Relaxed point defects in Zr6Si2B (P-62m)

Each is one defect in a periodic cell, named by the atoms that it adds and removes. Nearby atoms may have rearranged, and its site needn't be the most stable one. Unless it was free, the lattice is the bulk crystal's, which may come from another functional.

One interstitial O atom (B6OSi12Zr36), relaxed in r2SCAN with the lattice free:
55
Lattice="3.6774 -6.3851 -7.239 -7.3527 0.0006 -7.2385 3.6757 6.3834 -7.2384" pbc="T T T"
Zr -0.874 -1.537 -19.952
Zr 1.785 -0.005 -19.904
Zr -0.888 1.54 -19.921
B -0.004 0.003 -18.111
Zr -0.882 -1.54 -16.307
Zr 1.77 0 -16.301
Zr -0.884 1.532 -16.29
B -3.528 -6.198 -14.496
Zr -2.173 -3.793 -14.497
Zr 1.498 -2.618 -14.507
Zr -3.004 -0.009 -14.494
B 0.004 -0.018 -14.498
Zr 4.289 0.036 -14.497
Zr 1.502 2.596 -14.481
Zr -2.121 3.798 -14.488
Si -0.001 -4.262 -12.694
Si -3.674 -2.148 -12.682
Si 3.677 -2.15 -12.713
Zr -0.876 -1.547 -12.694
Zr 1.764 -0.013 -12.687
Zr -0.883 1.53 -12.69
Si 3.67 2.129 -12.663
Si 0.017 4.249 -12.663
Si -3.624 1.982 -12.514
Zr -2.173 -3.793 -10.875
Zr 1.505 -2.608 -10.885
Zr 4.381 -0.072 -10.919
B -0.002 -0.027 -10.88
Zr 1.496 2.588 -10.863
Zr -2.188 3.783 -10.878
Zr -2.966 -0.081 -10.836
Si 3.728 1.977 -9.234
Zr 2.783 -4.84 -9.066
Si -0.007 -4.255 -9.072
Si -3.657 -2.153 -9.063
Si 3.675 -2.145 -9.067
Zr -5.57 -0.01 -9.083
Zr 1.775 -0.013 -9.057
Zr -0.895 1.509 -9.094
Si -3.682 2.124 -9.069
Si 0.003 4.249 -9.061
Zr -0.871 -1.554 -9.05
Zr 2.798 4.853 -9.044
B 0.002 0.01 -7.251
Zr 1.423 2.544 -7.266
O 3.101 3.799 -7.26
Zr 1.499 -2.616 -7.247
Zr -2.992 -0.016 -7.25
Zr 1.777 -0.005 -5.454
Zr -0.882 -1.538 -5.435
Zr -0.9 1.52 -5.424
Zr 1.494 -2.605 -3.622
Zr -2.995 -0.004 -3.63
B 0.009 0.005 -3.633
Zr 1.495 2.594 -3.646
